Relaxed structures from a DFT study of an O vacancy near the interface of monoclinic HfO2(001) on amorphous SiO2

They can include metastable forms and reference structures, such as a clean host or a free molecule. Learned potentials proposed many of the starting structures, and made any amorphous part.

A periodic cell (Hf100O355Si78, charge -1, net moment 1 μB), relaxed in HSE06:
533
Lattice="11.5873 11.5557 0 -11.3424 11.5557 0 0 0 26.6217" pbc="T T T"
O -0.972 1.844 0.104
O 0.51 4.065 0.079
O 1.053 6.681 0.104
O 2.899 8.571 0.138
O 7.913 8.811 0.106
O -3.547 8.855 0.111
O -8.019 11.323 0.1
O 3.433 11.294 0.082
O -0.843 13.381 0.111
O 0.652 15.629 0.067
O 2.981 20.196 0.099
O 1.289 18.291 0.218
O -5.266 15.658 0.275
O 6.285 15.699 0.315
O -1.842 5.305 0.536
O 0.612 9.274 0.512
O 2.909 13.836 0.521
O -8.573 13.863 0.515
O -1.716 16.871 0.53
O 0.693 20.867 0.531
O -3.888 11.826 0.613
Hf 5.679 11.336 0.687
Hf -5.778 11.415 0.667
O 7.569 11.774 0.652
O -6.039 7.025 0.777
Hf 3.841 6.863 1.014
Hf -1.465 9.024 0.963
Hf 3.638 18.331 0.964
Hf -1.383 20.566 0.989
Hf 0.773 2.238 1.237
Hf 0.909 13.785 1.226
Hf -3.691 16.166 1.207
Hf -3.706 4.488 1.257
Hf 9.238 12.341 1.405
Hf -2.245 12.405 1.419
Hf 4.856 14.732 1.395
Hf -6.651 14.757 1.398
Hf 0.145 5.603 1.581
Hf 6.785 7.815 1.617
Hf -9.069 10.102 1.557
Hf 2.399 10.078 1.555
Hf 0.235 17.144 1.596
Hf -4.657 7.999 1.673
O 3.679 4.986 1.82
O 5.801 9.654 1.825
O -10.151 11.875 1.791
O 1.313 11.862 1.777
O 8.426 14.235 1.815
O -3.059 14.297 1.807
O 3.742 16.444 1.76
O -5.625 9.74 1.883
O -0.842 7.364 2.003
O -0.718 18.914 2.015
O -1.352 10.717 2.396
O 10.128 10.697 2.402
O -5.889 13.018 2.361
O 5.594 13 2.379
O -3.734 6.175 2.465
O 1.037 15.331 2.546
O 0.91 3.777 2.554
O 3.27 8.344 2.592
O -8.183 8.366 2.573
O -3.543 17.693 2.61
O -0.651 1.752 2.746
O -2.854 8.679 2.715
O 8.618 8.669 2.73
O -0.519 13.313 2.742
O -7.62 10.971 2.793
O 3.86 10.957 2.773
O -5.078 15.598 2.815
O 6.427 15.576 2.833
O 1.818 17.832 2.81
O 1.609 6.264 2.88
O -1.16 5.118 3.227
O -7.834 14.416 3.224
O 3.668 14.404 3.234
O 1.239 9.738 3.271
O -3.21 12.139 3.287
O 8.271 12.115 3.292
O -0.971 16.695 3.27
O 1.37 21.299 3.282
O 5.854 7.528 3.445
O -5.575 7.594 3.499
Hf 0.332 11.557 3.645
Hf 2.621 4.644 3.7
Hf -1.974 6.974 3.7
Hf 4.86 9.329 3.705
Hf -6.633 9.36 3.744
Hf -11.132 11.562 3.658
Hf 7.268 13.841 3.687
Hf -4.191 13.887 3.659
Hf 2.747 16.17 3.688
Hf -1.859 18.54 3.725
Hf -7.373 12.624 4.026
Hf 4.098 12.596 4.027
Hf 1.764 7.931 4.139
Hf -2.801 10.315 4.084
Hf 8.668 10.289 4.084
Hf 1.891 19.492 4.133
Hf -0.608 3.369 4.153
Hf -5.15 5.696 4.172
Hf -0.481 14.918 4.16
Hf -5.02 17.231 4.205
O 6.658 10.017 4.446
O 2.058 12.345 4.407
O -9.409 12.35 4.42
O -2.612 3.045 4.511
O 4.321 5.373 4.526
O -4.812 10.049 4.45
O -2.484 14.613 4.515
O 4.443 16.953 4.479
O -0.251 7.569 4.573
O -0.104 19.125 4.579
O -0.924 10.557 5.043
O 10.545 10.555 5.05
O -5.482 12.893 5.029
O 5.987 12.87 5.041
O 1.3 3.65 5.114
O -3.252 5.938 5.119
O 1.433 15.196 5.105
O -7.819 8.257 5.162
O 3.648 8.25 5.162
O -3.114 17.494 5.183
O -0.314 1.472 5.34
O 4.384 10.716 5.334
O -0.188 13.023 5.338
O 2.067 6.088 5.435
O -2.521 8.395 5.371
O -7.085 10.73 5.352
O -4.731 15.344 5.389
O 6.724 15.338 5.389
O 2.19 17.635 5.415
O -2.385 19.946 5.385
O 1.36 8.977 5.924
O -3.183 11.307 5.92
O 8.279 11.295 5.925
O -7.748 13.616 5.902
O 3.721 13.596 5.903
O 1.493 20.535 5.927
O -0.97 4.393 5.961
O -0.836 15.927 5.979
O -5.509 6.597 6.052
O 5.957 6.619 6.058
Hf 1.592 1.747 6.28
Hf -2.985 4.061 6.34
Hf -0.617 8.626 6.337
Hf -5.179 10.975 6.284
Hf 6.283 10.959 6.281
Hf 1.719 13.295 6.276
Hf -0.482 20.18 6.341
Hf 3.932 6.364 6.382
Hf -2.852 15.62 6.354
Hf 4.052 17.919 6.371
Hf -8.353 9.664 6.743
Hf 3.113 9.657 6.731
Hf -1.438 11.979 6.706
Hf 10.022 11.975 6.703
Hf -6.024 14.313 6.712
Hf 5.441 14.307 6.712
Hf 0.772 5.069 6.788
Hf -3.766 7.356 6.784
Hf 0.901 16.624 6.788
Hf -3.634 18.904 6.805
O 2.139 11.447 7.038
O -9.324 11.454 7.047
O -4.752 9.132 7.098
O 6.72 9.129 7.108
O -2.369 13.792 7.138
O 9.09 13.794 7.131
O 4.486 16.09 7.138
O 4.379 4.542 7.162
O -0.152 6.862 7.24
O -0.025 18.413 7.243
O -0.588 10.284 7.644
O -0.463 21.841 7.647
O 1.651 3.361 7.72
O -5.133 12.613 7.656
O 6.331 12.605 7.657
O 1.777 14.912 7.714
O -2.895 5.661 7.77
O -7.463 7.964 7.768
O 4.001 7.967 7.774
O -2.764 17.21 7.803
O 0.104 1.296 7.95
O -6.676 10.526 7.933
O 4.786 10.523 7.926
O 0.23 12.848 7.949
O 2.451 5.919 8.05
O -2.112 8.198 8.033
O -4.317 15.184 7.997
O 7.145 15.184 7.993
O 2.576 17.477 8.04
O -1.982 19.75 8.042
O 2.011 9.304 8.506
O -2.518 11.639 8.517
O 8.951 11.641 8.519
O -7.064 13.987 8.537
O 4.407 13.99 8.538
O 2.135 20.863 8.51
O -0.312 4.711 8.622
O -0.177 16.267 8.63
O -4.799 7.04 8.679
O 6.665 7.035 8.69
Hf -5.794 8.812 8.933
Hf 5.669 8.81 8.934
Hf -10.375 11.119 8.87
Hf 1.092 11.113 8.866
Hf -3.429 13.43 8.899
Hf 8.034 13.429 8.895
Hf 3.326 4.21 8.974
Hf 3.448 15.764 8.966
Hf -1.232 6.516 9.063
Hf -1.106 18.069 9.072
Hf -6.638 12.157 9.282
Hf 4.829 12.153 9.277
Hf 0.161 2.897 9.371
Hf -4.363 5.209 9.428
Hf 2.491 7.559 9.449
Hf -2.085 9.837 9.353
Hf 9.381 9.837 9.355
Hf 0.285 14.449 9.37
Hf -4.238 16.763 9.444
Hf 2.617 19.115 9.449
O -4.071 9.538 9.729
O 7.395 9.537 9.731
O -8.634 11.814 9.67
O 2.832 11.815 9.662
O -1.827 2.441 9.87
O 0.528 7.106 9.924
O -1.702 13.996 9.872
O -6.245 16.446 9.872
O 5.22 16.453 9.858
O 0.657 18.663 9.926
O -0.208 10.135 10.201
O -0.084 21.692 10.202
O 2.02 3.18 10.311
O -4.755 12.401 10.254
O 6.712 12.399 10.252
O 2.146 14.736 10.305
O -2.504 5.38 10.398
O -7.038 7.74 10.39
O 4.424 7.739 10.394
O -2.379 16.941 10.42
O 0.467 0.994 10.548
O -6.323 10.23 10.513
O 5.14 10.23 10.509
O 0.592 12.547 10.547
O -4.001 14.848 10.535
O 7.459 14.849 10.528
O 2.834 5.6 10.641
O 2.958 17.156 10.633
O -1.77 7.913 10.733
O -1.643 19.471 10.735
O 2.109 8.835 11.108
O -2.494 10.954 11.136
O 8.971 10.951 11.138
O -7.023 13.18 11.069
O 4.443 13.176 11.064
O 2.236 20.393 11.108
O -0.212 3.873 11.255
O -0.086 15.421 11.257
O -4.749 6.122 11.516
Hf -9.019 12.765 11.523
Hf 2.448 12.765 11.518
O -4.628 17.676 11.523
Hf -2.248 3.629 11.581
Hf 4.709 5.925 11.626
Hf -4.4 10.457 11.6
Hf 7.065 10.453 11.6
Hf -2.12 15.18 11.589
Hf 4.835 17.482 11.619
Hf 0.115 8.25 11.709
Hf 0.243 19.807 11.709
Hf -0.707 11.532 11.828
Hf 10.757 11.533 11.827
Hf -5.211 13.756 11.792
Hf 6.254 13.754 11.787
Hf -7.61 9.467 11.896
Hf 3.852 9.465 11.893
Hf 1.555 4.59 12.03
Hf 1.681 16.146 12.024
O -8.438 11.142 12.349
O 3.022 11.14 12.343
Hf -3.053 7.03 12.381
O -3.936 8.759 12.376
O 7.53 8.755 12.375
Hf -2.925 18.582 12.377
O -6.332 15.411 12.495
O 5.134 15.411 12.486
O 1.461 6.873 12.575
O 1.589 18.428 12.571
O -0.449 9.837 12.71
O -0.322 21.394 12.71
O 2.542 2.889 12.848
O -1.708 13.2 12.801
O 9.759 13.202 12.797
O 2.665 14.444 12.842
O -4.141 12.227 12.879
O 7.325 12.226 12.876
O -7.458 7.709 12.998
O 4.003 7.711 12.999
O -3.728 14.625 13.043
O 7.737 14.625 13.036
O -2.116 4.94 13.088
O -6.006 10.504 13.087
O 5.457 10.505 13.083
O -1.986 16.49 13.095
O -0.983 7.068 13.18
O -10.653 12.204 13.153
O 0.807 12.204 13.157
O -0.853 18.62 13.172
O 3.287 5.39 13.272
O 3.414 16.944 13.267
Si -7.345 14.658 13.542
Si 4.121 14.662 13.535
Si 2.716 6.881 13.587
O -6.564 13.152 13.602
O 4.902 13.155 13.595
Si -3.097 13.258 13.645
Si 8.369 13.259 13.639
Si 2.843 18.434 13.585
O 0.473 4.777 13.654
O 0.605 16.332 13.65
Si -0.879 5.578 13.936
Si -0.747 17.133 13.932
Si -6.311 11.604 14.232
Si 5.152 11.609 14.227
O 1.599 9.817 14.269
O 1.725 21.368 14.266
O -3.402 6.922 14.363
O -3.263 18.478 14.362
Si -10.644 11.269 14.46
Si 0.817 11.273 14.467
O 2.308 7.402 15.066
O -7.542 11.048 15.075
O -0.683 11.004 15.073
O 10.784 11.006 15.061
O 3.918 11.057 15.068
O -7.449 15.067 15.056
O 4.016 15.066 15.051
O 2.43 18.953 15.064
O -3.151 13.234 15.269
O 8.315 13.236 15.264
O -5.21 11.802 15.387
O 6.252 11.808 15.381
O -1.056 5.373 15.538
Si 1.617 8.793 15.536
O -0.916 16.936 15.534
Si 1.738 20.344 15.533
O -2.497 9.085 15.571
O 8.966 9.093 15.575
O -9.836 11.949 15.712
O 1.627 11.955 15.717
Si -3.248 7.645 15.774
Si -3.114 19.201 15.773
O 0.075 8.632 15.961
Si -1.109 9.752 16.02
O 0.193 20.188 15.955
Si -0.986 21.314 16.014
Si -4.456 12.937 16.234
Si 7.008 12.942 16.227
Si -8.571 11.116 16.298
Si 2.896 11.123 16.297
O 6.77 7.843 16.417
O -4.703 7.857 16.421
O -5.35 14.287 16.444
O 6.119 14.297 16.436
Si -6.743 15.131 16.491
Si 4.725 15.138 16.484
O -9.011 9.588 16.676
O 2.458 9.595 16.677
O 4.767 5.15 16.785
O 4.884 16.715 16.773
O -2.462 6.856 16.982
O -2.319 18.419 16.98
Si -1.224 5.828 17.075
Si -1.083 17.388 17.07
O -1.227 10.289 17.521
O 10.251 10.31 17.511
O -7.823 14.516 17.51
O 3.652 14.522 17.51
O 0.122 6.564 17.585
O 4.564 7.707 17.636
O -7.944 11.87 17.566
O 3.532 11.877 17.561
O 0.266 18.117 17.585
O -6.894 7.705 17.665
O -4.133 12.324 17.693
O 7.327 12.328 17.686
Si -5.383 8.309 17.795
Si 6.074 8.31 17.778
Si 4.178 6.153 17.918
O -5.142 9.893 17.892
O 6.316 9.895 17.866
Si 4.316 17.701 17.93
O 2.596 6.002 18.093
O 2.737 17.552 18.13
O -1.451 4.657 18.217
O -1.313 16.206 18.196
Si -8.276 13.24 18.37
Si 3.203 13.244 18.37
O 1.494 1.705 18.698
Si -4.426 11.082 18.721
Si 7.033 11.078 18.704
O 1.631 13.263 18.699
Si 1.187 6.366 18.771
Si 1.317 17.917 18.785
Si -1.393 10.574 19.085
Si 10.067 10.58 19.075
O -4.816 7.679 19.191
O 6.63 7.689 19.181
O 4.926 5.676 19.264
O 5.094 17.204 19.253
O -2.99 10.693 19.381
O 8.468 10.684 19.36
O -0.588 11.92 19.44
O 10.859 11.928 19.452
O 1.328 7.711 19.633
Si -0.758 4.371 19.688
O 0.65 5.173 19.719
O -7.374 13.279 19.689
O 4.108 13.284 19.687
Si -0.634 15.915 19.671
O 0.77 16.721 19.723
O 1.444 19.26 19.651
Si 0.383 1.462 19.855
O -5.506 11.4 19.875
O 5.956 11.387 19.862
Si 0.517 13.013 19.85
O -0.595 20.938 19.931
O -0.446 2.828 20.003
Si 6.111 6.43 20.049
O -0.709 9.383 19.95
O -0.32 14.375 19.991
Si -5.334 6.419 20.059
O -4.096 5.44 20.329
O -4.001 16.986 20.284
Si 0.74 8.911 20.513
O -9.646 10.117 20.46
O 1.831 10.118 20.456
Si 0.847 20.469 20.512
Si -6.524 12.347 20.686
Si 4.953 12.343 20.681
O -1.68 4.861 20.925
O -1.578 16.398 20.89
O -10.155 12.548 21.202
O 1.318 12.547 21.199
O -6.022 6.812 21.48
O 5.452 6.827 21.482
O -7.66 11.54 21.549
O 3.814 11.545 21.546
O -5.524 13.29 21.512
O 5.969 13.272 21.506
Si -3.042 16.57 21.516
Si -3.144 5.01 21.561
Si -9.263 11.23 21.589
Si 2.212 11.231 21.586
O 5.349 15.744 21.998
O -6.164 15.762 21.995
O 0.588 8.466 22.064
O -3.628 15.17 22.141
O 0.667 20.039 22.065
O 7.873 15.146 22.158
Si 6.373 14.55 22.384
Si -5.126 14.576 22.379
Si 5.03 5.714 22.58
Si 5.147 17.249 22.573
O -3.05 17.781 22.61
O -3.18 6.192 22.689
O -9.737 10.602 23.024
O 1.741 10.603 23.021
O 3.657 17.364 23.119
O 3.566 5.89 23.177
Si 0.784 9.322 23.424
Si 0.868 20.895 23.422
O -5.299 17.374 23.83
O -5.471 5.843 23.853
O -0.659 9.8 23.944
O -5.308 14.038 23.902
O 6.186 14.006 23.904
Si -3.914 18.164 23.945
Si -4.076 6.608 23.994
O -0.56 21.399 23.952
O 7.138 8.163 24.232
O -4.353 8.17 24.253
O -1.196 12.24 24.327
O 10.253 12.278 24.348
O -0.125 2.988 24.421
O -0.132 14.54 24.432
O 1.851 16.163 24.373
O 1.731 4.826 24.478
O -3.163 10.394 24.482
O 8.288 10.406 24.501
Si 3.27 5.237 24.642
O 1.391 8.419 24.612
O -7.838 12.993 24.586
O 3.657 12.976 24.595
Si 3.346 16.702 24.575
O 1.443 19.969 24.61
O -0.795 5.463 24.762
Si -1.636 10.746 24.795
Si 9.807 10.782 24.813
O -0.575 17.077 24.778
Si -6.557 13.987 24.906
Si 4.94 13.965 24.915
O -7.227 15.442 24.93
O 4.29 15.432 24.936
Si 0.349 4.386 25.102
Si 0.465 15.898 25.081
Si -0.351 1.624 25.215
Si -0.252 13.159 25.214
O -3.133 17.539 25.21
O -3.334 6.017 25.306
Si -4.186 9.42 25.289
Si 7.28 9.399 25.293
O -5.513 10.219 25.693
O 5.944 10.192 25.68
O -10.215 12.603 25.694
O 1.255 12.636 25.673
O 3.554 17.749 25.725
Si -1.794 6.209 25.784
O 3.651 6.244 25.8
Si -1.639 17.771 25.775
O -1.382 7.73 25.994
Si 2.89 12.636 25.985
Si -8.58 12.65 25.99
O -1.202 19.283 26.011
Si 1.407 8.161 26.209
Si 1.477 19.776 26.21
O -1.472 10.747 26.406
O 9.964 10.765 26.429
O -6.167 13.356 26.363
O 5.334 13.365 26.382
